Relaxed point defects in Ti2CuAl5 (P4/mmm)

Each is one defect in a periodic cell, named by the atoms that it adds and removes. Nearby atoms may have rearranged, and its site needn't be the most stable one. Unless it was free, the lattice is the bulk crystal's, which may come from another functional.

One interstitial He atom (Al10Cu2HeTi4), relaxed in r2SCAN with the lattice free:
17
Lattice="-3.9971 -3.9971 0 -7.9941 0 0 19.9853 0 -7.7487" pbc="T T T"
Cu 9.995 -2 -7.742
Cu 13.992 -2 -7.527
Al 9.995 -3.992 -5.939
Al 8.004 -2 -5.939
Al 11.986 -2 -5.939
Al 9.995 -0.009 -5.939
Al 2.001 -2 -4.037
Al 5.998 -2 -3.939
Ti 4 -0.002 -3.876
Ti 7.997 -0.002 -3.876
Al -1.996 -3.884 -1.866
Al -3.879 -2 -1.866
Al -0.113 -2 -1.866
He 2.001 -2 -1.934
Al -1.996 -0.117 -1.866
Ti -3.994 -0.002 -0.046
Ti 0.003 -0.002 -0.046
